Relaxed structures from a DFT study of these cases:
- the reaction Hf(NMe2)4 → C8H23HfN4* + H* (by C-H scission; Hf(NMe2)4 = tetrakis(dimethylamido)hafnium) at a full inhibitor layer of 3-hexyne (bound by hexyne → C6H9* + ½ H2; 3.2 per nm²), less one molecule per cell, on bare Ru(0001)
- tetrakis(dimethylamido)hafnium adsorbed on a full inhibitor layer of 3-hexyne (bound by hexyne → C6H9* + ½ H2; 3.2 per nm²), less one molecule per cell, on bare Ru(0001)
- the reaction Hf(NMe2)4 → Hf(NMe2)3* + NMe2* (Hf(NMe2)4 = tetrakis(dimethylamido)hafnium) at a full inhibitor layer of 3-hexyne (bound by hexyne → C6H9* + ½ H2; 3.2 per nm²) on bare Ru(0001)
- the reaction Hf(NMe2)4 → Hf(NMe2)3* + NMe2* (Hf(NMe2)4 = tetrakis(dimethylamido)hafnium) at a full inhibitor layer of 3-hexyne (bound by hexyne → C6H9* + ½ H2; 3.2 per nm²), less one molecule per cell, on bare Ru(0001)
- the reaction Hf(NMe2)4 → C8H23HfN4* + H* (by C-H scission; Hf(NMe2)4 = tetrakis(dimethylamido)hafnium) at a full inhibitor layer of 3-hexyne (bound by hexyne → C6H9* + ½ H2; 3.2 per nm²) on bare Ru(0001)
- tetrakis(dimethylamido)hafnium adsorbed on a full inhibitor layer of 3-hexyne (bound by hexyne → C6H9* + ½ H2; 3.2 per nm²) on bare Ru(0001)

They can include metastable forms and reference structures, such as a clean host or a free molecule. Learned potentials proposed many of the starting structures, and made any amorphous part.

A slab (C38H69HfN4Ru100), relaxed in r2SCAN+rVV10 with the first 50 atoms held:
212
Lattice="13.485 0 0 -6.7425 11.6784 0 0 0 30" pbc="T T F"
Ru 0 1.557 6
Ru 2.697 1.557 6
Ru 5.394 1.557 6
Ru 8.091 1.557 6
Ru 10.788 1.557 6
Ru -1.349 3.893 6
Ru 1.348 3.893 6
Ru 4.045 3.893 6
Ru 6.742 3.893 6
Ru 9.439 3.893 6
Ru -2.697 6.229 6
Ru 0 6.229 6
Ru 2.697 6.229 6
Ru 5.394 6.229 6
Ru 8.091 6.229 6
Ru -4.046 8.564 6
Ru -1.349 8.564 6
Ru 1.348 8.564 6
Ru 4.045 8.564 6
Ru 6.742 8.564 6
Ru -5.394 10.9 6
Ru -2.697 10.9 6
Ru 0 10.9 6
Ru 2.697 10.9 6
Ru 5.394 10.9 6
Ru 1.348 0.779 8.126
Ru 4.045 0.779 8.126
Ru 6.742 0.779 8.126
Ru 9.439 0.779 8.126
Ru 12.136 0.779 8.126
Ru 0 3.114 8.126
Ru 2.697 3.114 8.126
Ru 5.394 3.114 8.126
Ru 8.091 3.114 8.126
Ru 10.788 3.114 8.126
Ru -1.349 5.45 8.126
Ru 1.348 5.45 8.126
Ru 4.045 5.45 8.126
Ru 6.742 5.45 8.126
Ru 9.439 5.45 8.126
Ru -2.697 7.786 8.126
Ru 0 7.786 8.126
Ru 2.697 7.786 8.126
Ru 5.394 7.786 8.126
Ru 8.091 7.786 8.126
Ru -4.046 10.121 8.126
Ru -1.349 10.121 8.126
Ru 1.348 10.121 8.126
Ru 4.045 10.121 8.126
Ru 6.742 10.121 8.126
Ru -0.009 1.551 10.238
Ru 10.79 1.557 10.232
Ru -1.357 3.888 10.239
Ru 1.338 3.902 10.201
Ru 4.044 3.878 10.219
Ru 9.436 3.906 10.236
Ru 0 6.24 10.245
Ru 2.702 6.209 10.23
Ru -4.047 8.559 10.213
Ru -1.34 8.573 10.231
Ru 1.356 8.571 10.236
Ru 4.037 8.56 10.234
Ru -2.7 10.896 10.248
Ru 0.013 10.91 10.243
Ru 2.698 10.917 10.249
Ru 5.395 10.894 10.245
Ru 2.699 1.569 10.251
Ru 5.41 1.576 10.259
Ru 8.097 1.561 10.254
Ru 6.735 3.877 10.256
Ru -2.694 6.243 10.261
Ru 5.389 6.209 10.269
Ru 8.095 6.235 10.266
Ru 6.74 8.572 10.251
Ru -5.387 10.881 10.251
Ru 1.362 0.755 12.273
Ru 4.007 0.752 12.282
Ru 2.697 3.066 12.312
Ru 1.321 5.443 12.264
Ru -1.311 5.469 12.287
Ru 6.747 5.482 12.303
Ru 2.653 7.724 12.34
Ru -2.631 7.76 12.34
Ru -0.006 7.778 12.338
Ru 5.436 7.776 12.287
Ru -1.342 10.126 12.265
Ru 6.726 10.151 12.287
Ru 6.78 0.734 12.392
Ru 12.162 0.719 12.371
Ru 9.478 0.817 12.359
Ru 0.03 3.139 12.371
Ru 8.087 3.139 12.354
Ru 10.743 3.194 12.351
Ru 4.026 5.508 12.375
Ru 9.477 5.509 12.356
Ru 8.005 7.753 12.386
Ru -4.028 10.143 12.365
Ru 1.317 10.147 12.354
Ru 4.065 10.1 12.393
Ru 5.417 3.102 12.705
C -1.328 2.335 13.774
C -4.115 8.514 13.791
C 2.675 9.151 13.818
C 10.917 1.668 13.861
C -3.949 7.112 13.917
C 1.345 8.667 13.899
C 4.151 4.153 13.987
C 6.511 2.033 14.09
C 3.616 2.88 14.082
C 7.124 3.275 14.148
C -0.307 2.998 14.52
C 3.773 9.714 14.537
C -4.054 9.771 14.499
H 5.324 0.356 14.596
C 6.34 0.75 14.619
C 4.115 5.441 14.569
H 5.128 8.017 14.665
H 7.311 10.064 14.726
H -1.235 4.937 14.769
H 5.058 5.901 14.843
H -1.379 8.113 14.853
H 0.425 2.336 14.98
H 7.399 5.206 15.021
H 2.018 5.429 15.006
H -0.905 9.795 15.046
H -3.104 9.964 14.998
H 9.555 0.64 15.142
H 3.545 10.635 15.063
H 3.43 1.032 15.153
C 10.357 1.37 15.231
H 9.533 5.384 15.183
C -5.243 10.321 15.246
C 3.345 2.109 15.342
C 7.086 4.205 15.336
C 9.718 6.458 15.269
C 0.727 8.384 15.264
C 4.751 8.845 15.283
H -5.201 11.412 15.311
C -0.66 4.204 15.351
C 2.948 5.814 15.437
H 0.806 7.31 15.449
C -0.731 8.784 15.423
H 1.094 11.044 15.367
H -2.705 6.547 15.525
H 2.858 6.895 15.516
H 2.28 2.267 15.557
H 9.875 2.284 15.586
H 5.613 9.426 15.609
C 7.197 0.177 15.722
H 6.047 4.298 15.655
H 0.232 4.704 15.731
H 12.023 0.103 15.805
H 1.334 8.88 16.033
H 7.828 7.165 16.082
H 7.841 0.94 16.154
C 11.401 0.892 16.238
H -1.281 3.927 16.217
H 4.298 8.397 16.178
H -5.315 9.925 16.27
H 5.213 2.25 16.441
H 8.963 3.764 16.377
C 8.877 7.074 16.381
H 12.064 1.704 16.537
H 3.045 5.409 16.454
H -1.028 8.754 16.477
H -0.17 11.443 16.521
C 4.161 2.503 16.568
C 7.888 3.773 16.561
H -4.247 8.073 16.625
H 4.093 3.575 16.759
H 7.591 2.778 16.896
H -2.437 11.24 17.036
H 10.919 0.501 17.136
H -1.457 6.197 17.325
H 8.929 6.466 17.285
H 2.841 10.052 17.259
H 7.697 4.467 17.382
H 3.791 1.98 17.452
H 0.213 6.726 17.56
H -2.887 9.68 17.743
C -2.577 10.699 17.986
C -0.687 6.397 18.086
H 2.82 7.631 18.066
H 1.846 11.216 18.144
C 2.455 10.316 18.256
H 6.031 0.987 18.39
H -3.409 11.193 18.513
H -0.46 5.434 18.573
N 1.681 9.247 18.839
N -1.375 10.682 18.785
H 3.326 10.569 18.881
N -1.126 7.392 19.037
C 2.463 8.041 19.024
H -3.131 6.723 19.134
C 5.765 0.327 19.228
H 1.866 7.256 19.505
Hf -0.233 9.163 19.508
H 3.345 8.218 19.658
H 4.964 0.823 19.798
C -2.277 6.939 19.792
H 6.64 0.266 19.888
H -2.058 6.022 20.361
H -2.598 7.7 20.51
N -0.237 9.403 21.537
H -2.222 10.088 21.585
H 1.75 8.803 21.855
C -1.395 9.87 22.268
C 0.88 9.147 22.419
H -1.179 10.793 22.828
H -1.75 9.125 22.997
H 1.181 10.053 22.969
H 0.641 8.379 23.17

A slab (C38H69HfN4Ru100), relaxed in r2SCAN+rVV10 with the first 50 atoms held:
212
Lattice="13.485 0 0 -6.7425 11.6784 0 0 0 30" pbc="T T F"
Ru 0 1.557 6
Ru 2.697 1.557 6
Ru 5.394 1.557 6
Ru 8.091 1.557 6
Ru 10.788 1.557 6
Ru -1.349 3.893 6
Ru 1.348 3.893 6
Ru 4.045 3.893 6
Ru 6.742 3.893 6
Ru 9.439 3.893 6
Ru -2.697 6.229 6
Ru 0 6.229 6
Ru 2.697 6.229 6
Ru 5.394 6.229 6
Ru 8.091 6.229 6
Ru -4.046 8.564 6
Ru -1.349 8.564 6
Ru 1.348 8.564 6
Ru 4.045 8.564 6
Ru 6.742 8.564 6
Ru -5.394 10.9 6
Ru -2.697 10.9 6
Ru 0 10.9 6
Ru 2.697 10.9 6
Ru 5.394 10.9 6
Ru 1.348 0.779 8.126
Ru 4.045 0.779 8.126
Ru 6.742 0.779 8.126
Ru 9.439 0.779 8.126
Ru 12.136 0.779 8.126
Ru 0 3.114 8.126
Ru 2.697 3.114 8.126
Ru 5.394 3.114 8.126
Ru 8.091 3.114 8.126
Ru 10.788 3.114 8.126
Ru -1.349 5.45 8.126
Ru 1.348 5.45 8.126
Ru 4.045 5.45 8.126
Ru 6.742 5.45 8.126
Ru 9.439 5.45 8.126
Ru -2.697 7.786 8.126
Ru 0 7.786 8.126
Ru 2.697 7.786 8.126
Ru 5.394 7.786 8.126
Ru 8.091 7.786 8.126
Ru -4.046 10.121 8.126
Ru -1.349 10.121 8.126
Ru 1.348 10.121 8.126
Ru 4.045 10.121 8.126
Ru 6.742 10.121 8.126
Ru -0.01 1.551 10.238
Ru 8.095 1.559 10.248
Ru 10.79 1.559 10.233
Ru -1.353 3.889 10.237
Ru 1.342 3.902 10.202
Ru 4.044 3.878 10.227
Ru 9.438 3.907 10.232
Ru 0.001 6.239 10.247
Ru 2.701 6.209 10.238
Ru -4.045 8.558 10.212
Ru -1.339 8.57 10.236
Ru 1.358 8.568 10.237
Ru 4.039 8.56 10.234
Ru -2.701 10.896 10.247
Ru 0.011 10.905 10.233
Ru 2.698 10.919 10.248
Ru 5.396 10.894 10.243
Ru 2.701 1.569 10.253
Ru 5.407 1.574 10.253
Ru 6.729 3.878 10.254
Ru -2.694 6.241 10.261
Ru 5.385 6.208 10.27
Ru 8.097 6.236 10.268
Ru 6.741 8.572 10.251
Ru -5.388 10.882 10.252
Ru 1.364 0.755 12.274
Ru 4.008 0.751 12.278
Ru 2.691 3.073 12.327
Ru 8.074 3.129 12.331
Ru 10.744 3.192 12.343
Ru 1.325 5.441 12.267
Ru -1.31 5.468 12.287
Ru 6.75 5.483 12.299
Ru 2.666 7.724 12.346
Ru -2.621 7.757 12.346
Ru 0.001 7.778 12.344
Ru 5.438 7.777 12.287
Ru -1.342 10.124 12.263
Ru 1.315 10.142 12.349
Ru 6.726 10.152 12.289
Ru 6.779 0.728 12.381
Ru 12.146 0.729 12.381
Ru 9.478 0.826 12.357
Ru 0.031 3.142 12.36
Ru 4.039 5.509 12.39
Ru 9.473 5.512 12.361
Ru 8.006 7.753 12.383
Ru -4.031 10.142 12.362
Ru 4.063 10.108 12.39
Ru 5.412 3.113 12.72
C -1.312 2.306 13.783
C -4.09 8.508 13.778
C 2.667 9.197 13.811
C 10.893 1.722 13.884
C -3.96 7.101 13.917
C 1.362 8.649 13.898
C 4.228 4.194 14.043
C 6.468 1.971 14.076
C 3.572 2.972 14.118
C 7.134 3.183 14.136
C -0.285 2.99 14.501
C -4.044 9.761 14.497
C 3.736 9.805 14.538
H 5.304 0.264 14.571
C 6.301 0.7 14.625
C 4.284 5.486 14.598
H -1.402 4.807 14.817
H 5.268 5.912 14.782
H -1.327 8.053 14.848
H 5.096 8.131 14.79
H 7.321 9.931 14.764
H 0.48 2.348 14.934
H 2.831 1.213 15.043
H -3.092 9.972 14.984
H 3.472 10.746 15.011
H 7.259 5.083 15.087
H -0.892 9.741 15.079
H 9.475 0.822 15.211
H 9.634 5.391 15.201
C 10.323 1.502 15.269
C 3.389 2.108 15.337
C -0.628 4.21 15.316
H 2.259 5.461 15.292
C 9.663 6.478 15.291
C 0.77 8.363 15.273
C 4.717 8.998 15.347
C -5.244 10.271 15.253
H -5.276 11.365 15.275
C 7.334 4.025 15.359
H 3.056 7.027 15.445
C -0.697 8.726 15.436
H 1.102 11.073 15.429
H 0.24 4.857 15.463
C 3.204 5.954 15.53
H 0.886 7.294 15.469
H 9.906 2.461 15.601
H 5.574 9.608 15.628
H 4.368 1.755 15.676
H 8.381 3.892 15.659
H -2.817 6.72 15.657
C 7.156 0.179 15.752
H 7.637 7.063 15.829
H 11.893 0.138 15.885
H 1.368 8.889 16.029
H 7.748 0.984 16.188
H 1.776 3.277 16.243
C 11.344 0.994 16.284
H -1.013 3.939 16.311
H 5.388 3.874 16.302
C 8.623 6.972 16.295
H 4.264 8.625 16.276
H -5.268 9.918 16.293
H 12.076 1.763 16.531
C 2.705 2.785 16.526
C 6.435 3.713 16.549
H -0.998 8.666 16.487
H -0.212 11.43 16.543
H 3.455 5.733 16.576
H -4.594 7.955 16.682
H 6.55 2.677 16.87
H -2.667 11.274 16.935
H 3.352 3.535 16.981
H 8.541 6.285 17.141
H 10.848 0.689 17.208
H 2.477 2.036 17.289
H -1.305 6.206 17.253
H 2.766 10.259 17.321
H 6.687 4.357 17.395
H -2.938 9.635 17.548
H 0.323 6.749 17.672
C -2.762 10.669 17.852
C -0.641 6.454 18.095
H 2.761 7.832 18.182
H 1.74 11.417 18.178
H 5.562 1.125 18.26
C 2.348 10.518 18.306
H -3.661 11.031 18.378
H -0.489 5.527 18.67
H -3.207 6.886 18.741
N -1.582 10.764 18.68
N -1.193 7.51 18.911
N 1.559 9.446 18.861
H 3.197 10.771 18.959
C 5.402 0.448 19.113
C 2.351 8.257 19.112
Hf -0.382 9.303 19.436
C -2.455 7.123 19.509
H 1.745 7.472 19.583
H 4.555 0.848 19.692
H 6.29 0.504 19.752
H 3.197 8.464 19.784
H -2.862 7.934 20.123
H -2.352 6.24 20.157
H -2.498 10.11 21.429
N -0.474 9.545 21.463
H 1.532 9.076 21.867
C -1.698 9.908 22.147
C 0.614 9.343 22.395
H -2.045 9.112 22.824
H -1.566 10.816 22.755
H 0.822 10.252 22.981
H 0.393 8.54 23.114

A slab (C30H45Ru100), relaxed in r2SCAN+rVV10 with the first 50 atoms held:
175
Lattice="13.485 0 0 -6.7425 11.6784 0 0 0 25" pbc="T T F"
Ru 0 1.557 6
Ru 2.697 1.557 6
Ru 5.394 1.557 6
Ru 8.091 1.557 6
Ru 10.788 1.557 6
Ru -1.349 3.893 6
Ru 1.348 3.893 6
Ru 4.045 3.893 6
Ru 6.742 3.893 6
Ru 9.439 3.893 6
Ru -2.697 6.229 6
Ru 0 6.229 6
Ru 2.697 6.229 6
Ru 5.394 6.229 6
Ru 8.091 6.229 6
Ru -4.046 8.564 6
Ru -1.349 8.564 6
Ru 1.348 8.564 6
Ru 4.045 8.564 6
Ru 6.742 8.564 6
Ru -5.394 10.9 6
Ru -2.697 10.9 6
Ru 0 10.9 6
Ru 2.697 10.9 6
Ru 5.394 10.9 6
Ru 1.348 0.779 8.126
Ru 4.045 0.779 8.126
Ru 6.742 0.779 8.126
Ru 9.439 0.779 8.126
Ru 12.136 0.779 8.126
Ru 0 3.114 8.126
Ru 2.697 3.114 8.126
Ru 5.394 3.114 8.126
Ru 8.091 3.114 8.126
Ru 10.788 3.114 8.126
Ru -1.349 5.45 8.126
Ru 1.348 5.45 8.126
Ru 4.045 5.45 8.126
Ru 6.742 5.45 8.126
Ru 9.439 5.45 8.126
Ru -2.697 7.786 8.126
Ru 0 7.786 8.126
Ru 2.697 7.786 8.126
Ru 5.394 7.786 8.126
Ru 8.091 7.786 8.126
Ru -4.046 10.121 8.126
Ru -1.349 10.121 8.126
Ru 1.348 10.121 8.126
Ru 4.045 10.121 8.126
Ru 6.742 10.121 8.126
Ru -0.009 1.551 10.238
Ru 8.094 1.559 10.25
Ru 10.79 1.559 10.232
Ru -1.353 3.889 10.236
Ru 1.341 3.902 10.202
Ru 4.044 3.877 10.225
Ru 9.437 3.907 10.231
Ru 0 6.24 10.247
Ru 2.701 6.21 10.237
Ru -4.045 8.558 10.213
Ru -1.34 8.571 10.234
Ru 1.357 8.568 10.237
Ru 4.039 8.56 10.234
Ru -2.702 10.896 10.247
Ru 0.011 10.906 10.234
Ru 2.697 10.918 10.248
Ru 5.397 10.895 10.243
Ru 2.702 1.569 10.252
Ru 5.408 1.573 10.254
Ru 6.73 3.878 10.255
Ru -2.693 6.242 10.262
Ru 5.386 6.209 10.269
Ru 8.097 6.237 10.268
Ru 6.741 8.573 10.252
Ru -5.388 10.881 10.252
Ru 4.008 0.749 12.279
Ru 1.366 0.755 12.274
Ru 2.69 3.074 12.324
Ru 8.074 3.132 12.334
Ru 10.743 3.193 12.339
Ru 1.325 5.443 12.267
Ru -1.31 5.468 12.287
Ru 6.75 5.483 12.299
Ru 2.662 7.724 12.347
Ru -2.62 7.758 12.347
Ru 0 7.779 12.348
Ru 5.437 7.776 12.287
Ru -1.342 10.126 12.263
Ru 1.313 10.138 12.347
Ru 6.725 10.152 12.29
Ru 6.782 0.728 12.388
Ru 12.147 0.729 12.382
Ru 9.477 0.824 12.354
Ru 0.032 3.141 12.362
Ru 4.04 5.508 12.385
Ru 9.474 5.512 12.361
Ru 8.005 7.752 12.384
Ru -4.031 10.141 12.366
Ru 4.063 10.11 12.39
Ru 5.411 3.111 12.716
C -1.313 2.308 13.784
C -4.092 8.505 13.783
C 2.662 9.195 13.807
C 10.891 1.728 13.874
C -3.954 7.099 13.917
C 1.355 8.649 13.903
C 4.219 4.188 14.035
C 6.473 1.98 14.077
C 3.574 2.962 14.114
C 7.124 3.199 14.137
C -0.292 2.996 14.505
C -4.062 9.758 14.502
C 3.723 9.81 14.538
H 5.32 0.269 14.576
C 6.313 0.713 14.637
C 4.281 5.483 14.586
H 7.297 9.91 14.729
H -1.416 4.809 14.797
H 5.269 5.897 14.778
H 5.084 8.14 14.817
H 0.47 2.356 14.947
H -1.32 8.054 14.9
H 2.795 1.22 15.037
H -3.12 9.977 15.007
H 3.447 10.746 15.012
H 7.256 5.097 15.099
H -0.891 9.743 15.117
H 9.446 0.829 15.162
C 10.297 1.501 15.246
H 9.618 5.376 15.183
C -5.28 10.257 15.237
C 3.37 2.104 15.333
C -0.639 4.224 15.307
H 2.254 5.475 15.269
C 9.686 6.46 15.282
C 0.782 8.378 15.29
H -5.322 11.35 15.262
C 7.318 4.037 15.366
H 0.226 4.877 15.44
H 3.061 7.035 15.418
C 4.699 9.011 15.362
C 3.2 5.962 15.511
H 0.913 7.316 15.508
C -0.685 8.732 15.475
H 1.072 11.077 15.511
H 9.882 2.46 15.579
H -2.775 6.66 15.621
H 5.553 9.625 15.644
H 4.338 1.731 15.682
H 8.36 3.893 15.677
C 7.149 0.217 15.792
H 11.875 0.147 15.855
H 7.69 7.064 15.9
H 1.392 8.923 16.021
H 7.758 1.022 16.203
H 1.775 3.317 16.205
C 11.298 0.975 16.272
H 5.361 3.895 16.29
H -1.021 3.965 16.305
C 8.695 6.977 16.323
H 4.238 8.649 16.29
H -5.323 9.898 16.274
C 2.685 2.804 16.508
C 6.405 3.731 16.549
H -0.964 8.674 16.532
H 12.007 1.748 16.568
H 3.444 5.746 16.559
H -0.242 11.525 16.591
H -4.498 7.965 16.678
H 6.512 2.696 16.879
H 3.343 3.542 16.967
H 10.782 0.623 17.169
H 8.65 6.306 17.183
H 2.425 2.068 17.273
H 6.651 4.38 17.392

A slab (C30H45Ru100), relaxed in r2SCAN+rVV10 with the first 50 atoms held:
175
Lattice="13.485 0 0 -6.7425 11.6784 0 0 0 25" pbc="T T F"
Ru 0 1.557 6
Ru 2.697 1.557 6
Ru 5.394 1.557 6
Ru 8.091 1.557 6
Ru 10.788 1.557 6
Ru -1.349 3.893 6
Ru 1.348 3.893 6
Ru 4.045 3.893 6
Ru 6.742 3.893 6
Ru 9.439 3.893 6
Ru -2.697 6.229 6
Ru 0 6.229 6
Ru 2.697 6.229 6
Ru 5.394 6.229 6
Ru 8.091 6.229 6
Ru -4.046 8.564 6
Ru -1.349 8.564 6
Ru 1.348 8.564 6
Ru 4.045 8.564 6
Ru 6.742 8.564 6
Ru -5.394 10.9 6
Ru -2.697 10.9 6
Ru 0 10.9 6
Ru 2.697 10.9 6
Ru 5.394 10.9 6
Ru 1.348 0.779 8.126
Ru 4.045 0.779 8.126
Ru 6.742 0.779 8.126
Ru 9.439 0.779 8.126
Ru 12.136 0.779 8.126
Ru 0 3.114 8.126
Ru 2.697 3.114 8.126
Ru 5.394 3.114 8.126
Ru 8.091 3.114 8.126
Ru 10.788 3.114 8.126
Ru -1.349 5.45 8.126
Ru 1.348 5.45 8.126
Ru 4.045 5.45 8.126
Ru 6.742 5.45 8.126
Ru 9.439 5.45 8.126
Ru -2.697 7.786 8.126
Ru 0 7.786 8.126
Ru 2.697 7.786 8.126
Ru 5.394 7.786 8.126
Ru 8.091 7.786 8.126
Ru -4.046 10.121 8.126
Ru -1.349 10.121 8.126
Ru 1.348 10.121 8.126
Ru 4.045 10.121 8.126
Ru 6.742 10.121 8.126
Ru -0.009 1.551 10.237
Ru 10.791 1.557 10.232
Ru -1.356 3.888 10.239
Ru 1.338 3.902 10.2
Ru 4.044 3.878 10.219
Ru 9.436 3.908 10.237
Ru 0 6.24 10.246
Ru 2.702 6.208 10.231
Ru -4.046 8.559 10.212
Ru -1.34 8.573 10.232
Ru 1.355 8.57 10.236
Ru 4.037 8.56 10.236
Ru -2.699 10.897 10.248
Ru 0.012 10.911 10.242
Ru 2.698 10.917 10.249
Ru 5.394 10.893 10.247
Ru 2.699 1.568 10.251
Ru 5.41 1.576 10.258
Ru 8.097 1.561 10.254
Ru 6.735 3.877 10.255
Ru -2.694 6.244 10.262
Ru 5.388 6.208 10.27
Ru 8.096 6.236 10.266
Ru 6.74 8.571 10.251
Ru -5.387 10.881 10.25
Ru 1.361 0.757 12.272
Ru 4.008 0.752 12.28
Ru 2.696 3.066 12.311
Ru 10.745 3.19 12.345
Ru 1.323 5.441 12.264
Ru -1.312 5.472 12.288
Ru 6.747 5.483 12.303
Ru 2.654 7.722 12.339
Ru -2.632 7.763 12.342
Ru -0.005 7.779 12.344
Ru 5.435 7.776 12.288
Ru -1.342 10.127 12.266
Ru 6.725 10.148 12.289
Ru 6.788 0.734 12.393
Ru 12.165 0.721 12.372
Ru 9.478 0.818 12.357
Ru 0.027 3.143 12.372
Ru 8.088 3.141 12.352
Ru 4.026 5.504 12.376
Ru 9.477 5.513 12.357
Ru 8.005 7.752 12.385
Ru -4.03 10.144 12.361
Ru 1.315 10.146 12.353
Ru 4.063 10.098 12.397
Ru 5.418 3.102 12.701
C -1.321 2.335 13.778
C -4.12 8.519 13.79
C 2.661 9.153 13.812
C 10.921 1.672 13.857
C -3.945 7.119 13.924
C 1.332 8.655 13.898
C 4.155 4.142 13.993
C 6.511 2.041 14.088
C 3.618 2.869 14.079
C 7.126 3.284 14.144
C -0.32 3.026 14.524
C 3.746 9.721 14.544
C -4.078 9.78 14.495
H 5.346 0.348 14.586
C 6.352 0.763 14.627
C 4.121 5.429 14.573
H 5.07 8.008 14.714
H 7.279 10.031 14.694
H -1.385 4.887 14.757
H 5.065 5.894 14.836
H -1.375 8.131 14.879
H 0.43 2.392 14.994
H 7.391 5.219 15.009
H 2.033 5.387 15.038
H -3.136 9.985 15.007
H 9.54 0.646 15.113
H 3.448 0.997 15.102
H -0.897 9.81 15.068
H 3.503 10.639 15.066
C 10.353 1.363 15.22
H 9.534 5.403 15.205
C -5.286 10.319 15.219
C 3.352 2.067 15.321
C -0.71 4.238 15.331
C 7.089 4.216 15.33
C 9.725 6.475 15.283
C 0.733 8.395 15.277
C 4.71 8.856 15.313
H -5.269 11.412 15.264
C 2.96 5.799 15.449
C -0.724 8.799 15.447
H 2.285 2.206 15.537
H -2.697 6.561 15.536
H 2.853 6.879 15.508
H 0.817 7.326 15.489
H 1.03 11.033 15.472
H 9.884 2.278 15.589
H 0.159 4.83 15.622
H 5.582 9.429 15.626
H 6.052 4.3 15.658
H 12.009 0.076 15.763
C 7.185 0.226 15.765
H 1.355 8.91 16.021
H 7.871 0.981 16.14
H 7.837 7.166 16.115
C 11.389 0.851 16.218
H 4.245 8.443 16.218
H -5.364 9.94 16.248
H 8.978 3.777 16.347
H -1.244 3.954 16.25
H 5.223 2.248 16.415
C 8.892 7.102 16.395
H 12.052 1.653 16.544
C 7.907 3.796 16.548
H 3.081 5.417 16.471
H -1.013 8.769 16.502
C 4.16 2.434 16.562
H -4.246 8.113 16.609
H -0.207 11.6 16.591
H 4.033 3.487 16.817
H 7.608 2.809 16.903
H 10.9 0.433 17.102
H 8.974 6.517 17.313
H 3.826 1.839 17.416
H 7.734 4.503 17.361
